Relaxed structures from a DFT study of the reaction N-SiH(NMe2)2* + NH3 → N-SiH(NH2)(NMe2)* + HNMe2 (co-reactant's ligand exchange; following N-H* + SiH(NMe2)3 → N-SiH(NMe2)2* + HNMe2; the grafted Si is bonded to one NH of the surface) on β-Si3N4(0001) with 6.0 NH2 and 6.0 NH per nm²

They can include metastable forms and reference structures, such as a clean host or a free molecule. Learned potentials proposed many of the starting structures, and made any amorphous part.

A slab (C2H53N71Si46), relaxed in r2SCAN+rVV10 with the first 60 atoms held:
172
Lattice="13.1581 0 0 -6.5791 11.3953 0 0 0 27.5" pbc="T T F"
H 10.907 0.976 6
H 6.859 1.361 6
H 1.971 1.461 6
H 4.328 4.775 6
H 0.28 5.159 6
H 8.55 5.26 6
H -2.251 8.573 6
H 6.859 8.958 6
H 1.971 9.058 6
H 4.546 1.866 6.36
H -0.657 2.727 6.36
H 9.268 3.005 6.359
H -2.033 5.664 6.36
H 5.922 6.525 6.36
H 2.69 6.803 6.359
H 4.546 9.463 6.36
H -0.657 10.323 6.36
H -3.89 10.602 6.359
N 8.772 0 7.197
Si 10.487 0.212 7.197
Si 7.731 1.378 7.197
Si 1.52 2.207 7.197
N -0.203 2.392 7.197
N 4.609 2.426 7.197
N 8.752 2.779 7.197
N 2.193 3.798 7.197
Si 3.908 4.011 7.197
Si 1.152 5.177 7.197
Si 8.099 6.006 7.197
N -1.97 6.225 7.197
N 6.376 6.19 7.197
N 2.173 6.577 7.197
N -4.386 7.597 7.197
Si -2.672 7.809 7.197
Si 7.731 8.975 7.197
Si 1.52 9.804 7.197
N -0.203 9.989 7.197
N 4.609 10.023 7.197
N -4.406 10.375 7.197
N 4.386 0 8.649
N 10.985 1.02 8.649
N 1.97 1.372 8.649
N 6.782 1.406 8.649
Si 5.059 1.591 8.649
Si -1.152 2.42 8.649
Si 9.251 3.586 8.649
N -2.193 3.798 8.649
N 4.406 4.818 8.649
N 0.203 5.205 8.649
N 8.549 5.171 8.649
Si -1.52 5.39 8.649
Si 5.427 6.218 8.649
Si 2.672 7.384 8.649
N 4.386 7.597 8.649
N -2.173 8.617 8.649
N 1.97 8.969 8.649
N 6.782 9.003 8.649
Si 5.059 9.188 8.649
Si -1.152 10.017 8.649
Si -3.908 11.183 8.649
Si 10.492 0.201 10.102
Si 7.738 1.39 10.104
Si 1.505 2.208 10.102
N -0.22 2.393 10.095
N 4.617 2.413 10.094
N 8.76 2.792 10.094
N 2.192 3.799 10.132
Si 3.914 3.997 10.101
Si 1.158 5.189 10.103
Si 8.085 6.006 10.102
N -1.962 6.212 10.095
N 6.36 6.191 10.094
N 2.182 6.59 10.095
N -4.387 7.598 10.132
Si -2.666 7.797 10.101
Si 7.738 8.988 10.103
Si 1.506 9.804 10.103
N -0.219 9.987 10.094
N 4.617 10.01 10.096
N -4.4 10.39 10.096
N 2.193 11.393 10.131
N 4.385 0 11.647
N 10.988 1.003 11.555
N 1.95 1.376 11.557
N 6.797 1.42 11.555
Si 5.08 1.586 11.555
Si -1.165 2.409 11.557
Si 9.243 3.6 11.558
N 10.963 3.798 11.649
N 4.41 4.802 11.553
N 0.215 5.224 11.559
N 8.531 5.176 11.557
Si -1.507 5.385 11.557
Si 5.417 6.206 11.555
Si 2.671 7.4 11.554
N -2.171 8.6 11.556
N 1.948 8.969 11.561
N 6.795 9.018 11.558
Si 5.075 9.187 11.557
Si -1.165 10.006 11.554
Si -3.912 11.2 11.557
N 4.388 7.599 11.653
N -0.156 2.428 12.935
N 4.562 2.452 12.932
N 8.743 2.73 12.939
N 6.421 6.217 12.938
N -2.021 6.25 12.937
N 2.194 6.514 12.94
N -0.162 10.021 12.936
N 4.559 10.057 12.937
N -4.405 10.322 12.94
Si 10.471 0.238 13.023
Si 7.715 1.367 13.033
Si 1.537 2.21 13.02
Si 3.898 4.019 13.012
Si 1.144 5.16 13.02
Si 8.116 6.004 13.021
Si -2.686 7.822 13.015
Si 7.722 8.961 13.021
Si 1.533 9.815 13.02
N 8.767 0.002 13.183
N 2.194 3.8 13.183
N 8.769 7.597 13.187
H 4.169 1.82 13.627
H 9.491 2.691 13.631
H -0.501 3.096 13.624
H -2.425 5.617 13.626
H 2.982 6.406 13.582
H 6.081 6.893 13.62
H 4.183 9.423 13.637
H -3.654 10.287 13.628
H -0.505 10.704 13.61
H 1.855 7.939 14.323
N 10.913 1.15 14.417
N 6.732 1.295 14.432
N 2.094 1.379 14.431
N 4.339 4.925 14.417
N 0.152 5.116 14.435
N 8.672 5.176 14.432
N -2.226 8.718 14.427
N 2.002 8.942 14.437
N 6.718 8.894 14.431
H 11.893 1.354 14.549
H -1.234 8.9 14.508
H 1.77 0.432 14.567
H 6.057 2.008 14.645
H 8.36 4.226 14.573
H 5.321 5.115 14.561
H -0.491 5.886 14.559
H 6.078 9.661 14.582
H 7.038 0.751 15.228
H 10.481 0.824 15.271
H 2.015 1.919 15.282
H 3.89 4.619 15.269
H 0.673 4.949 15.286
H 8.614 5.715 15.284
H -2.606 8.333 15.282
H 7.218 8.665 15.279
H 4.058 7.522 15.646
Si 2.105 9.479 16.048
H 3.133 10.552 16.207
H -0.24 9.772 16.445
N 0.651 10.226 16.585
C 3.85 7.513 16.717
H 3.872 6.469 17.049
N 2.554 8.107 17.003
H 4.673 8.04 17.23
H 0.643 10.767 17.437
C 2.249 8.056 18.419
H 1.278 8.509 18.616
H 2.209 7.014 18.759
H 3.004 8.571 19.037

A slab (C2H53N71Si46), relaxed in r2SCAN+rVV10 with the first 60 atoms held:
172
Lattice="13.1581 0 0 -6.5791 11.3953 0 0 0 27.5" pbc="T T F"
H 10.907 0.976 6
H 6.859 1.361 6
H 1.971 1.461 6
H 4.328 4.775 6
H 0.28 5.159 6
H 8.55 5.26 6
H -2.251 8.573 6
H 6.859 8.958 6
H 1.971 9.058 6
H 4.546 1.866 6.36
H -0.657 2.727 6.36
H 9.268 3.005 6.359
H -2.033 5.664 6.36
H 5.922 6.525 6.36
H 2.69 6.803 6.359
H 4.546 9.463 6.36
H -0.657 10.323 6.36
H -3.89 10.602 6.359
N 8.772 0 7.197
Si 10.487 0.212 7.197
Si 7.731 1.378 7.197
Si 1.52 2.207 7.197
N -0.203 2.392 7.197
N 4.609 2.426 7.197
N 8.752 2.779 7.197
N 2.193 3.798 7.197
Si 3.908 4.011 7.197
Si 1.152 5.177 7.197
Si 8.099 6.006 7.197
N -1.97 6.225 7.197
N 6.376 6.19 7.197
N 2.173 6.577 7.197
N -4.386 7.597 7.197
Si -2.672 7.809 7.197
Si 7.731 8.975 7.197
Si 1.52 9.804 7.197
N -0.203 9.989 7.197
N 4.609 10.023 7.197
N -4.406 10.375 7.197
N 4.386 0 8.649
N 10.985 1.02 8.649
N 1.97 1.372 8.649
N 6.782 1.406 8.649
Si 5.059 1.591 8.649
Si -1.152 2.42 8.649
Si 9.251 3.586 8.649
N -2.193 3.798 8.649
N 4.406 4.818 8.649
N 0.203 5.205 8.649
N 8.549 5.171 8.649
Si -1.52 5.39 8.649
Si 5.427 6.218 8.649
Si 2.672 7.384 8.649
N 4.386 7.597 8.649
N -2.173 8.617 8.649
N 1.97 8.969 8.649
N 6.782 9.003 8.649
Si 5.059 9.188 8.649
Si -1.152 10.017 8.649
Si -3.908 11.183 8.649
Si 10.492 0.201 10.102
Si 7.738 1.389 10.102
Si 1.506 2.208 10.103
N -0.219 2.393 10.095
N 4.616 2.413 10.095
N 8.76 2.792 10.095
N 2.193 3.799 10.132
Si 3.914 3.998 10.102
Si 1.159 5.188 10.102
Si 8.086 6.007 10.102
N -1.961 6.212 10.095
N 6.361 6.19 10.094
N 2.182 6.589 10.094
N -4.386 7.597 10.131
Si -2.665 7.798 10.102
Si 7.738 8.987 10.102
Si 1.505 9.803 10.104
N -0.22 9.989 10.095
N 4.617 10.01 10.095
N -4.4 10.389 10.095
N 2.193 11.394 10.131
N 4.382 0.002 11.647
N 10.991 1.003 11.555
N 1.951 1.377 11.557
N 6.794 1.421 11.555
Si 5.076 1.587 11.557
Si -1.163 2.408 11.557
Si 9.247 3.601 11.557
N -2.192 3.799 11.649
N 4.413 4.799 11.556
N 0.216 5.221 11.557
N 8.533 5.176 11.556
Si -1.505 5.386 11.557
Si 5.418 6.205 11.556
Si 2.669 7.4 11.553
N -2.17 8.601 11.557
N 1.945 8.969 11.561
N 6.795 9.015 11.557
Si 5.076 9.184 11.555
Si -1.166 10.008 11.555
Si -3.914 11.199 11.557
N 4.388 7.597 11.651
N -0.156 2.421 12.938
N 4.57 2.452 12.942
N 8.75 2.728 12.939
N 6.426 6.218 12.936
N -2.017 6.253 12.937
N 2.197 6.505 12.936
N -0.163 10.028 12.934
N 4.562 10.052 12.935
N -4.408 10.322 12.94
Si 10.474 0.232 13.02
Si 7.722 1.364 13.02
Si 1.537 2.206 13.022
Si 3.901 4.02 13.019
Si 1.145 5.154 13.018
Si 8.12 6.007 13.021
Si -2.68 7.826 13.02
Si 7.722 8.958 13.019
Si 1.53 9.816 13.024
N 8.771 0.003 13.168
N 2.197 3.795 13.184
N -4.386 7.598 13.187
H 4.162 1.819 13.629
H 9.503 2.683 13.624
H -0.502 3.087 13.628
H -2.424 5.62 13.625
H 2.985 6.4 13.578
H 6.084 6.891 13.621
H 4.165 9.418 13.624
H -3.651 10.28 13.622
H -0.508 10.695 13.623
H 1.879 7.926 14.236
N 10.908 1.127 14.43
N 6.735 1.281 14.435
N 2.099 1.376 14.43
N 4.339 4.938 14.419
N 0.148 5.099 14.428
N 8.679 5.177 14.429
N -2.233 8.726 14.428
N 2.01 8.926 14.414
N 6.716 8.894 14.433
H 1.786 0.426 14.568
H 11.886 1.329 14.577
H 6.081 2.03 14.608
H 8.371 4.226 14.57
H 5.321 5.122 14.564
H -0.508 5.857 14.558
H -1.249 8.916 14.562
H 6.083 9.671 14.566
H 10.462 0.798 15.276
H 7.24 1.019 15.271
H 2.039 1.914 15.284
H 3.884 4.652 15.275
H 0.653 4.907 15.282
H 8.632 5.715 15.283
H -2.663 8.402 15.284
H 7.236 8.707 15.281
H 4.147 7.961 16.017
Si 2.177 9.308 16.072
H 2.44 10.771 16.185
N 3.398 8.244 16.63
H -0.597 7.568 16.693
H -0.996 10.105 16.738
H 1.029 6.998 17.118
N 0.834 9.08 17.125
C 0.278 7.759 17.335
H 0.358 11.112 17.275
C -0.115 10.137 17.399
H 3.668 8.208 17.598
H -0.044 7.633 18.376
H -0.475 10.071 18.433

A slab (C2H53N71Si46), relaxed in r2SCAN+rVV10 with the first 60 atoms held:
172
Lattice="13.1581 0 0 -6.5791 11.3953 0 0 0 27.5" pbc="T T F"
H 10.907 0.976 6
H 6.859 1.361 6
H 1.971 1.461 6
H 4.328 4.775 6
H 0.28 5.159 6
H 8.55 5.26 6
H -2.251 8.573 6
H 6.859 8.958 6
H 1.971 9.058 6
H 4.546 1.866 6.36
H -0.657 2.727 6.36
H 9.268 3.005 6.359
H -2.033 5.664 6.36
H 5.922 6.525 6.36
H 2.69 6.803 6.359
H 4.546 9.463 6.36
H -0.657 10.323 6.36
H -3.89 10.602 6.359
N 8.772 0 7.197
Si 10.487 0.212 7.197
Si 7.731 1.378 7.197
Si 1.52 2.207 7.197
N -0.203 2.392 7.197
N 4.609 2.426 7.197
N 8.752 2.779 7.197
N 2.193 3.798 7.197
Si 3.908 4.011 7.197
Si 1.152 5.177 7.197
Si 8.099 6.006 7.197
N -1.97 6.225 7.197
N 6.376 6.19 7.197
N 2.173 6.577 7.197
N -4.386 7.597 7.197
Si -2.672 7.809 7.197
Si 7.731 8.975 7.197
Si 1.52 9.804 7.197
N -0.203 9.989 7.197
N 4.609 10.023 7.197
N -4.406 10.375 7.197
N 4.386 0 8.649
N 10.985 1.02 8.649
N 1.97 1.372 8.649
N 6.782 1.406 8.649
Si 5.059 1.591 8.649
Si -1.152 2.42 8.649
Si 9.251 3.586 8.649
N -2.193 3.798 8.649
N 4.406 4.818 8.649
N 0.203 5.205 8.649
N 8.549 5.171 8.649
Si -1.52 5.39 8.649
Si 5.427 6.218 8.649
Si 2.672 7.384 8.649
N 4.386 7.597 8.649
N -2.173 8.617 8.649
N 1.97 8.969 8.649
N 6.782 9.003 8.649
Si 5.059 9.188 8.649
Si -1.152 10.017 8.649
Si -3.908 11.183 8.649
Si 10.493 0.2 10.104
Si 7.738 1.388 10.103
Si 1.504 2.207 10.103
N -0.221 2.392 10.097
N 4.618 2.413 10.095
N 8.76 2.791 10.094
N 2.192 3.798 10.131
Si 3.914 3.998 10.102
Si 1.16 5.189 10.101
Si 8.086 6.01 10.1
N -1.962 6.212 10.095
N 6.361 6.189 10.094
N 2.182 6.591 10.095
N -4.385 7.599 10.129
Si -2.665 7.799 10.103
Si 7.738 8.988 10.103
Si 1.505 9.803 10.105
N -0.219 9.989 10.094
N 4.618 10.01 10.095
N -4.4 10.39 10.095
N 2.193 11.393 10.133
Si 9.245 3.607 11.548
N 4.383 0.002 11.646
N 10.987 1.001 11.561
N 1.948 1.375 11.557
N 6.797 1.42 11.557
Si 5.077 1.586 11.557
Si -1.166 2.406 11.559
N 4.412 4.799 11.556
N 0.217 5.221 11.557
N 8.537 5.181 11.553
Si -1.504 5.387 11.556
Si 5.417 6.204 11.555
Si 2.67 7.402 11.556
N 4.388 7.595 11.649
N -2.168 8.601 11.557
N 1.947 8.971 11.562
N 6.797 9.014 11.558
Si 5.077 9.183 11.555
Si -1.165 10.009 11.554
Si -3.914 11.199 11.557
N -2.194 3.799 11.654
N -0.157 2.431 12.942
N 4.567 2.451 12.939
N 8.733 2.736 12.927
N 6.424 6.215 12.936
N -2.017 6.253 12.937
N 2.194 6.51 12.94
N -0.159 10.03 12.93
N 4.564 10.051 12.932
N -4.408 10.322 12.938
Si 10.472 0.222 13.029
Si 7.715 1.365 13.03
Si 1.539 2.206 13.022
Si 3.901 4.02 13.019
Si 1.148 5.156 13.016
Si 8.119 6.011 13.016
Si -2.678 7.829 13.022
Si 7.721 8.961 13.026
Si 1.533 9.811 13.029
N 8.768 0.007 13.192
N 2.196 3.795 13.184
N -4.383 7.598 13.186
H 4.16 1.817 13.626
H -0.473 3.143 13.601
H -2.415 5.62 13.628
H 2.979 6.412 13.587
H 6.087 6.899 13.615
H -3.657 10.29 13.627
H -0.516 10.683 13.625
H 9.417 2.835 13.667
H 4.222 9.421 13.653
H 1.871 7.942 14.297
N 6.742 1.314 14.442
N 2.096 1.372 14.428
N 4.336 4.932 14.421
N 0.138 5.089 14.42
N 8.661 5.173 14.435
N -2.231 8.723 14.431
N 2.006 8.944 14.431
N 6.726 8.875 14.432
N 10.994 0.954 14.501
H 11.902 1.399 14.499
H 1.768 0.427 14.569
H 6.06 2.031 14.63
H 8.233 4.276 14.62
H 5.312 5.151 14.559
H -0.511 5.852 14.551
H -1.249 8.913 14.578
H 6.059 9.606 14.628
H 10.333 1.46 15.07
H 7.129 0.894 15.273
H 2.036 1.91 15.282
H 3.893 4.637 15.279
H 0.638 4.887 15.275
H 8.642 5.749 15.266
H -2.678 8.419 15.284
H 7.197 8.579 15.275
H 4.075 10.689 15.818
Si 2.084 9.429 16.076
N 3.661 9.993 16.436
H 0.997 10.419 16.36
H 2.333 6.198 16.477
H -0.028 7.027 16.78
H 3.66 7.291 16.909
C 2.649 6.986 17.182
N 1.757 8.127 17.154
H -0.247 8.658 17.445
H 3.847 10.24 17.398
C 0.391 7.773 17.476
H 2.678 6.54 18.184
H 0.331 7.348 18.486
